Relaxed structures from a DFT study of the Mo-rich antiphase boundary on (0 0 1) with displacement vector 1/3[0 0 -1] in C11b MoSi2

They can include metastable forms and reference structures, such as a clean host or a free molecule. Learned potentials proposed many of the starting structures, and made any amorphous part.

The faulted cell (Mo14Si24), relaxed in r2SCAN:
{"group": "P-1", "cell": {"a": 3.202, "b": 3.202, "c": 50.151, "alpha": 90.0, "beta": 90.0, "gamma": 90.0}, "sites": [["Mo", "1a", 0, 0, 0], ["Mo", "1h", 0.5, 0.5, 0.5], ["Mo", "2i", 0, 0.9998, 0.2667], ["Mo", "2i", 0, 0, 0.8441], ["Mo", "2i", 0, 0, 0.5779], ["Mo", "2i", 0.4998, 0.5, 0.3441], ["Mo", "2i", 0.4999, 0.5, 0.7667], ["Mo", "2i", 0.4999, 0.5, 0.9221], ["Si", "2i", 0, 0, 0.7909], ["Si", "2i", 0, 0.9999, 0.1037], ["Si", "2i", 0.0001, 0, 0.5257], ["Si", "2i", 0.0001, 0, 0.6819], ["Si", "2i", 0.0001, 0, 0.6304], ["Si", "2i", 0.0001, 0.9999, 0.0523], ["Si", "2i", 0.4998, 0.4999, 0.291], ["Si", "2i", 0.4999, 0.5, 0.9743], ["Si", "2i", 0.4999, 0.5, 0.4477], ["Si", "2i", 0.4999, 0.5, 0.3963], ["Si", "2i", 0.4999, 0.4999, 0.1304], ["Si", "2i", 0.5, 0.5, 0.8181]]}
